Relaxed structures: amorphous In62Al24Sn14 oxide

A learned potential made each cell by melting and quenching, and DFT then relaxed it at 0 K.

A cell of the glass, with its volume free (Al10In24O61Sn5), relaxed in r2SCAN+rVV10:
100
Lattice="10.771 0 0 0 10.771 0 0 0 10.771" pbc="T T T"
O 8.644 1.588 0.106
In 7.411 3.326 0.148
O 9.606 9.124 0.256
In 3.868 4.596 0.434
O 4.768 8.506 0.352
O 3.015 2.708 0.553
In 8.929 7.001 0.829
In 10.564 4.479 1.131
O 4.264 0.413 1.215
In 10.528 1.277 1.191
Sn 1.564 7 1.19
O 8.429 4.942 1.268
Al 8.385 9.767 1.342
In 2.56 10.128 1.267
O 6.816 10.545 1.301
O 1.73 5.034 1.708
O 6.407 2.854 1.905
O 7.812 8.247 2.027
In 5.744 8.284 2.179
In 4.12 2.192 2.321
O 10.575 6.816 2.331
O 1.41 0.636 2.38
O 10.105 2.904 2.355
O 2.437 8.319 2.356
O 9.217 0.076 2.507
O 4.104 4.335 2.496
O 5.97 6.265 2.816
In 7.193 1.184 2.934
In 7.176 4.513 3.056
Al 2.394 4.627 3.338
O 4.698 9.249 3.74
O 2.595 2.844 3.864
O 3.192 6.148 4.04
O 5.124 1.348 4.068
Al 10.28 6.448 4.079
O 0.722 4.838 4.163
O 8.798 5.339 4.19
Al 4.916 5.805 4.174
O 7.876 2.727 4.307
In 1.652 0.833 4.358
In 9.927 3.287 4.363
In 2.885 8.236 4.358
In 9.308 9.881 4.404
O 7.237 10.416 4.379
O 9.194 7.828 4.583
O 1.125 9.526 4.644
Al 5.509 10.492 4.732
O 5.585 4.253 4.758
O 10.519 1.328 5.074
O 5.573 6.98 5.374
In 3.983 2.911 5.524
In 7.684 6.755 5.542
O 0.57 6.745 5.617
O 2.916 1.11 5.961
Al 0.884 5.012 6.069
In 7.137 3.273 6.198
O 2.63 4.523 6.213
O 10.213 3.966 6.271
O 3.128 8.628 6.385
O 9.693 9.878 6.426
In 0.674 8.593 6.516
O 5.228 10.301 6.464
O 7.469 5.167 6.891
Sn 10.462 0.852 7.048
In 5.248 8.22 7.053
O 5.33 2.893 7.175
O 7.347 7.915 7.292
O 8.523 1.953 7.393
Sn 3.36 10.54 7.374
O 1.333 10.248 7.732
O 0.824 2.254 7.928
In 3.1 5.536 7.931
O 0.689 5.272 7.972
In 10.043 3.705 8.352
O 10.144 8.019 8.443
O 4.794 6.691 8.541
O 2.133 7.323 8.535
Al 8.289 8.388 8.697
O 9.815 0.224 8.843
O 3.605 1.272 8.801
In 6.759 5.649 8.775
O 4.199 9.351 8.824
Al 4.839 2.693 8.866
Al 0.507 6.711 8.912
O 3.296 3.794 9.024
Sn 7.992 0.916 9.078
O 7.324 9.824 9.244
O 8.3 4.187 9.277
O 6.141 1.579 9.576
In 0.365 9.645 9.643
Sn 1.967 2.258 9.65
O 7.834 7.094 9.823
Al 3.588 7.88 9.775
O 5.629 4.147 9.958
O 0.262 3.223 10.314
In 5.443 10.402 10.41
O 1.231 0.563 10.575
O 0.098 6.336 10.588
O 1.934 8.659 10.632
O 3.144 6.423 10.758

A cell of the glass, with its volume free (Al9In25O63Sn6), relaxed in r2SCAN+rVV10:
103
Lattice="10.9417 0 0 0 10.9417 0 0 0 10.9417" pbc="T T T"
O 8.987 10.383 0.13
O 8.623 2.524 0.205
O 3.995 8.673 0.162
In 3.936 1.573 0.349
In 3.055 6.444 0.313
Sn 2.158 9.603 0.482
O 10.509 7.65 0.851
O 4.976 3.311 1.015
In 8.521 6.944 1.058
O 0.276 3.638 1.23
In 5.619 9.194 1.287
O 5.774 0.364 1.491
Al 9.819 2.61 1.509
O 2.913 0.27 1.568
O 2.677 4.842 1.674
O 10.585 1.085 1.836
Sn 9.793 10.16 1.909
O 2.425 7.655 1.991
O 0.841 9.729 2.109
O 7.181 8.292 2.189
Al 1.309 4.253 2.586
In 4.519 4.538 2.592
O 7.819 5.8 2.666
In 0.49 7.561 2.838
In 1.445 0.841 2.88
O 5.005 6.582 2.874
O 9.264 3.209 3.015
O 9.621 8.497 3.106
O 4.569 9.232 3.248
O 8.476 10.911 3.238
O 0.255 5.478 3.31
Al 6.667 6.997 3.3
O 1.74 2.836 3.529
In 5.412 0.128 3.664
Sn 3.421 7.628 3.804
O 6.389 1.886 4.006
In 9.177 5.052 4.028
In 8.393 1.867 4.269
O 5.351 4.265 4.43
O 2.772 5.655 4.357
In 8.361 9.248 4.577
O 3.992 1.3 4.654
O 1.52 8.084 4.703
O 1.031 0.453 4.885
O 7.139 7.493 4.914
Al 5.169 2.616 5.105
O 8.372 3.772 5.437
O 6.656 10.2 5.409
In 2.206 2.087 5.538
O 10.012 6.262 5.502
In 1.03 5.686 5.637
O 4.176 7.559 5.669
In 4.265 5.367 5.922
In 0.68 9.676 5.939
O 9.095 1.046 6.015
O 9.681 9.073 6.176
O 3.784 3.292 6.252
In 5.856 8.465 6.384
O 0.834 3.53 6.523
O 6.191 2.403 6.656
In 7.375 0.518 7.09
Sn 7.354 4.096 7.072
O 5.995 5.557 7.102
O 2.561 5.693 7.191
In 9.273 7.265 7.2
In 10.285 2.221 7.34
O 2.013 9.62 7.564
O 2.436 1.517 7.706
O 5.384 10.848 7.654
O 0.351 6.932 7.931
O 7.317 8.141 7.863
In 4.563 1.839 7.992
O 8.678 5.358 8.008
In 2.456 7.628 7.981
O 10.922 0.394 8.124
O 8.369 2.666 8.176
In 2.286 3.805 8.231
O 4.578 7.844 8.287
Al 1.71 0.139 8.69
O 4.27 3.756 8.828
O 8.317 10.692 8.792
In 6.134 6.44 9.067
O 9.659 8.547 9.245
In 4.693 9.679 9.229
O 10.776 3.317 9.293
Al 7.837 8.959 9.437
Al 10.04 10.362 9.429
O 6.86 4.422 9.643
Sn 8.848 3.999 9.672
O 3.171 10.912 9.824
O 5.614 1.87 9.93
Sn 0.011 6.922 9.938
O 1.484 5.337 10.084
O 1.844 7.901 10.117
O 0.746 10.415 10.199
O 2.308 2.618 10.312
Al 5.276 3.919 10.291
O 6.453 9.822 10.29
O 7.387 7.468 10.378
Al 1.003 3.697 10.607
O 4.827 5.702 10.584
O 9.569 5.552 10.684
In 7.237 0.842 10.836

A cell of the glass, with its volume free (Al10In24O61Sn5), relaxed in r2SCAN+rVV10:
100
Lattice="10.8145 0 0 0 10.8145 0 0 0 10.8145" pbc="T T T"
In 2.769 9.029 0.033
In 6.235 3.939 0.224
O 7.896 1.18 0.284
O 10.007 6.406 0.354
O 2.368 6.838 0.48
O 4.494 10.767 0.544
In 8.644 7.901 0.7
O 2.791 2.601 0.815
In 2.895 4.717 0.938
O 9.964 2.575 1.043
O 6.719 8.727 1.126
O 10.093 9.499 1.107
In 1.014 1.661 1.436
In 10.331 4.665 1.368
O 1.972 8.939 1.925
In 7.869 1.907 2.209
O 6.452 3.456 2.222
Al 4.672 0.033 2.302
O 1.319 5.292 2.281
Al 1.771 7.142 2.275
O 5.613 6.266 2.646
Al 0.298 9.38 2.585
O 6.339 0.486 2.73
O 8.183 7.11 2.682
O 0.762 0.272 2.86
O 9.038 4.121 2.998
O 3.76 4.462 3.037
O 0.194 7.575 2.952
Sn 6.306 8.106 3.016
O 3.667 1.166 3.131
O 4.643 9.285 3.059
O 0.941 2.842 3.409
In 7.334 5.245 3.417
O 3.001 7.012 3.552
O 9.012 1.401 3.76
In 4.804 2.841 3.766
Al 4.425 5.939 4.074
In 1.996 4.537 4.218
O 10.129 9.519 4.197
O 7.372 9.161 4.327
In 1.921 1.028 4.401
Sn 10.021 3.084 4.444
In 9.513 7.54 4.405
Sn 6.551 0.075 4.835
O 6.385 2.057 4.848
In 3.516 8.742 4.767
Al 9.617 0.177 4.857
O 5.813 4.7 4.875
O 5.248 7.384 4.93
O 0.11 4.861 5.066
O 3.043 2.6 5.312
O 8.18 6.161 5.25
O 2.012 10.051 5.457
O 0.005 1.34 5.56
O 3.282 5.484 5.559
O 4.887 10.407 5.843
O 8.265 0.135 6.079
O 8.891 3.206 6.065
In 6.895 3.556 6.324
O 10.681 7.477 6.272
In 6.488 6.579 6.465
Sn 10.766 5.536 6.928
O 3.119 8.16 6.887
In 3.631 1.863 7.087
Al 3.217 6.362 7.064
In 1.095 9.01 7.075
In 9.869 1.798 7.399
O 5.572 2.44 7.431
O 6.652 8.331 7.546
O 0.264 3.625 7.606
O 7.264 5.028 7.796
O 4.781 6.189 7.793
In 4.785 9.427 7.759
In 8.193 9.669 7.804
O 10.308 10.372 7.82
O 1.706 5.979 7.913
O 3.607 0.263 8.431
O 8.157 2.021 8.624
O 9.783 5.999 8.579
Al 6.436 1.679 8.715
O 6.409 10.736 8.671
O 2.649 2.661 8.806
Al 1.026 3.231 9.131
Al 8.255 5.398 9.205
O 1.148 8.612 9.289
O 10.62 1.886 9.482
In 5.35 6.764 9.692
O 4.462 8.596 9.707
In 0.794 6.538 9.816
O 8.564 9.365 9.82
In 10.626 10.173 9.993
O 5.453 2.185 10.115
Sn 3.494 1.365 10.184
O 7.298 6.455 10.248
Al 9.014 2.318 10.256
O 8.274 3.988 10.363
O 1.012 4.426 10.422
O 1.754 0.231 10.684
O 4.627 5.087 10.68
In 6.657 10.323 10.721

A cell of the glass, with its volume free (Al9In25O63Sn6), relaxed in r2SCAN+rVV10:
103
Lattice="10.943 0 0 0 10.943 0 0 0 10.943" pbc="T T T"
O 1.28 10.934 0.031
O 9.33 9.483 0.13
Sn 0.737 7.067 0.239
O 2.353 3.671 0.423
O 4.033 9.779 0.508
In 2.911 1.508 0.593
O 5.175 4.405 0.606
O 4.955 7.42 0.642
O 6.716 9.946 0.823
O 2.546 6.691 0.942
Sn 9.336 5.098 0.954
In 6.486 6.17 1.017
O 7.68 1.574 1.525
O 4.636 1.941 1.585
O 0.303 8.324 1.77
O 0.23 5.503 1.867
O 8.343 6.765 2.049
In 3.471 8.222 2.032
In 0.728 10.663 1.997
In 5.984 0.433 2.113
In 9 8.859 2.105
O 1.515 1.738 2.176
Al 5.087 3.615 2.319
In 1.638 3.856 2.438
O 9.731 10.867 2.391
O 8.682 4.091 2.603
O 2.536 9.978 2.683
Al 7.947 2.537 2.94
O 6.041 5.231 2.962
O 3.607 4.225 3.124
O 5.105 7.881 3.405
O 6.196 2.615 3.491
In 0.492 7.035 3.502
O 7.642 9.895 3.595
O 2.504 7.029 3.676
In 7.968 5.622 3.943
Al 3.305 10.703 4.02
O 5.112 10.704 3.965
In 4.269 5.993 4.11
O 10.13 8.628 4.112
O 0.765 3.459 4.268
O 3.128 1.445 4.448
O 8.723 1.898 4.387
In 9.477 10.871 4.455
Sn 6.264 8.898 4.595
O 0.628 0.345 4.814
Al 1.47 1.921 4.863
O 10.123 6.023 4.935
O 7.639 7.426 5.071
In 5.068 1.793 5.176
O 2.991 9.702 5.389
O 7.718 4.406 5.653
Sn 9.512 7.86 5.897
O 4.932 6.385 6.013
In 0.591 4.477 6.089
Sn 8.092 2.539 6.199
O 6.743 1.122 6.296
O 4.462 3.303 6.442
In 1.095 9.855 6.35
O 9.497 9.918 6.363
O 1.548 2.523 6.517
O 5.646 9.105 6.515
O 0.467 7.883 6.631
O 2.289 5.426 6.846
Al 4.01 9.797 6.802
O 4.331 0.562 7.1
O 9.584 1.632 7.084
Sn 4.303 5.07 7.352
In 8.108 5.336 7.523
O 10.101 4.615 7.576
O 8.57 7.367 7.662
In 3.1 2.24 7.831
O 2.772 9.079 7.788
Al 9.593 0.037 7.89
In 1.823 7.08 8.071
O 0.436 10.749 8.116
In 6.217 0.229 8.198
O 7.748 3.306 8.196
In 5.771 7.601 8.162
O 6.181 5.498 8.279
O 8.127 10.271 8.666
O 3.88 6.635 8.76
In 9.75 2.975 8.855
O 4.111 3.815 9.028
O 0.995 2.614 9.122
O 5.148 9.493 9.083
O 2.843 0.928 9.436
Al 0.779 0.859 9.511
In 8.785 8.24 9.575
O 9.867 1.037 9.663
O 1.426 5.577 9.723
O 1.225 8.295 9.713
In 6.236 3.525 9.816
In 2.803 9.724 9.789
O 6.523 1.445 9.854
O 6.838 7.757 10.028
Al 1.049 3.951 10.231
In 3.587 5.45 10.578
O 9.824 6.626 10.574
In 8.232 0.34 10.84
O 10.33 3.759 10.789
O 7.672 4.824 10.805
Al 5.586 8.953 10.813

A cell of the glass, with its volume free (Al9In25O63Sn6), relaxed in r2SCAN+rVV10:
103
Lattice="10.8949 0 0 0 10.8949 0 0 0 10.8949" pbc="T T T"
In 2.648 3.17 0.019
In 7.269 10.051 0.069
In 4.337 0.55 0.231
Al 7.594 5.357 0.347
O 2.337 1.023 0.389
O 4.725 2.588 0.733
In 4.144 6.287 0.675
O 0.2 7.204 0.73
O 8.6 8.725 0.91
O 10.584 1.605 1.075
O 7.714 3.734 1.119
O 0.246 9.861 1.265
O 7.769 0.982 1.396
O 5.465 10.096 1.473
O 10.608 4.686 1.652
O 7.928 6.35 1.771
O 3.306 7.568 2.042
O 2.407 3.618 2.081
In 1.475 8.481 2.136
O 5.118 5.058 2.238
In 9.607 0.212 2.346
Al 7.996 8.129 2.445
In 0.462 2.905 2.536
Sn 4.342 3.166 2.605
Al 8.02 3.063 2.713
O 4.053 1.146 2.947
In 6.337 0.433 3
Sn 10.342 5.979 3.089
O 6.365 7.747 3.097
In 4.564 8.789 3.082
O 8.053 9.875 3.227
Sn 6.649 5.773 3.314
O 9.388 2.217 3.439
O 6.442 2.533 3.494
O 8.408 4.65 3.601
O 1.027 7.123 3.62
O 9.201 7.504 3.621
O 2.597 9.525 3.831
O 10.649 10.552 4.072
O 1.337 1.92 4.271
O 0.183 4.524 4.362
Sn 2.939 0.527 4.508
O 3.979 3.742 4.467
O 5.329 10.279 4.494
In 9.341 9.122 4.995
O 6.267 5.201 5.133
In 2.078 3.995 5.206
O 4.506 7.856 5.203
Al 0.109 0.872 5.344
In 2.123 7.745 5.349
In 9.292 3.876 5.351
In 5.576 2.99 5.678
Al 5.699 9.103 5.746
O 7.425 8.622 5.812
O 3.932 1.493 5.91
O 2.675 5.842 6.084
O 1.601 0.254 6.162
O 10.758 7.893 6.197
O 10.254 2.25 6.278
O 7.625 3.118 6.371
In 4.996 6.181 6.415
O 9.825 10.655 6.495
O 9.544 5.272 6.994
In 8.418 1.327 7.24
O 1.828 3.427 7.213
O 2.199 8.716 7.156
O 4.779 4.243 7.279
O 5.225 9.467 7.383
Al 10.481 6.718 7.513
O 5.768 1.726 7.616
In 0.482 9.774 7.613
In 2.819 1.392 7.698
In 7.801 8.547 7.846
O 6.771 6.562 7.914
O 7.454 10.621 7.921
In 0.058 2.93 8.234
In 7.901 4.764 8.218
In 2.719 5.199 8.247
Al 5.715 0.076 8.292
O 4.218 6.771 8.276
O 0.873 0.978 8.635
Al 5.222 3.115 8.559
O 0.784 6.032 8.587
O 9.711 7.977 8.618
In 3.436 8.809 8.734
O 8.971 2.568 8.866
O 3.932 10.887 9.011
O 3.622 2.744 9.123
O 6.586 3.7 9.444
Al 5.707 7.178 9.384
O 6.807 8.57 9.623
O 1.089 9.402 9.66
O 6.223 0.683 10.016
O 8.884 5.429 10.03
O 0.711 3.454 10.098
O 9.547 10.542 10.089
O 2.783 5.238 10.421
O 4.379 8.074 10.393
In 7.668 2.25 10.534
Sn 10.21 8.652 10.549
Sn 0.576 0.421 10.586
In 0.108 5.378 10.553
O 6.055 6.006 10.658

A cell of the glass, with its volume free (Al10In24O61Sn5), relaxed in r2SCAN+rVV10:
100
Lattice="10.8532 0 0 0 10.8532 0 0 0 10.8532" pbc="T T T"
Al 4.73 1.2 0.107
In 3.775 6.934 0.195
O 6.055 2.493 0.266
O 9.947 6.507 0.448
In 1.892 9.857 0.366
In 6.619 9.357 0.711
O 10.847 9.141 0.754
O 0.634 3.351 0.862
In 8.06 5.83 0.948
O 2.104 6.029 1.109
Sn 7.77 2.065 1.219
O 5.086 5.276 1.221
O 1.31 0.718 1.414
In 2.505 2.418 1.452
O 8.577 3.959 1.552
O 7.137 0.247 1.742
O 7.796 7.732 1.695
O 4.172 0.985 1.776
O 2.863 8.522 1.815
O 9.56 1.527 2.054
In 9.723 8.711 2.422
Al 1.93 7.093 2.476
O 5.424 9.055 2.524
Al 0.125 0.685 2.69
O 6.602 2.628 2.927
In 10.002 3.401 2.964
In 5.231 4.166 2.987
In 5.702 0.677 3.139
O 3.316 3.443 3.065
O 0.394 7.465 3.236
Al 3.924 8.757 3.46
O 0.024 10.078 3.632
O 0.582 4.684 3.681
In 6.79 7.783 3.702
O 8.205 9.374 3.714
O 0.61 1.949 3.874
O 3.003 7.184 3.904
O 8.321 6.221 4.123
O 5.698 5.87 4.212
O 2.965 9.998 4.399
In 10.367 6.169 4.609
In 2.081 3.522 4.668
O 8.684 3.589 4.798
O 5.049 8.44 4.951
O 5.521 0.496 5.127
O 9.348 0.889 5.147
In 1.274 8.926 5.106
Sn 7.209 4.899 5.25
Sn 8.973 9.824 5.496
Al 0.426 1.282 5.58
O 5.721 3.603 5.566
O 10.173 8.191 5.656
O 2.207 1.71 5.831
In 3.705 6.533 5.83
Sn 3.732 0.361 5.914
Al 8.91 2.338 6.013
O 7.592 8.33 6.061
O 2.496 4.827 6.181
O 0.536 10.534 6.348
Al 5.921 8.667 6.458
O 10.581 2.6 6.59
O 10.333 5.623 6.558
O 2.138 7.718 6.664
Al 5.796 2.664 7.037
O 7.6 2.168 7.2
O 7.563 5.417 7.163
In 9.039 7.082 7.189
O 5.104 7.302 7.249
O 4.42 1.661 7.381
O 3.012 10.308 7.541
O 9.049 10.343 7.539
In 0.782 4.392 7.581
O 5.983 9.923 7.653
Al 10.779 10.244 7.977
Al 1.644 7.626 8.367
O 5.91 3.562 8.537
O 0.091 8.538 8.47
In 2.64 1.39 8.578
In 8.023 3.763 8.799
In 6.215 6.577 8.83
In 7.519 0.149 8.851
O 1.495 3 8.92
O 1.269 6.01 8.916
O 8.161 7.381 8.972
In 4.4 9.566 9.013
O 0.575 0.397 9.246
O 10.003 4.136 9.23
O 4.32 5.687 9.449
O 2.657 8.338 9.687
O 8.516 1.896 10.05
O 5.803 0.047 10.119
In 10.671 2.206 10.055
O 3.314 0.176 10.211
O 7.051 5.111 10.173
In 9.637 8.269 10.155
Sn 5.134 4.108 10.341
O 5.421 8.092 10.308
O 8.297 9.796 10.375
O 3.666 2.687 10.521
In 0.586 5.203 10.706
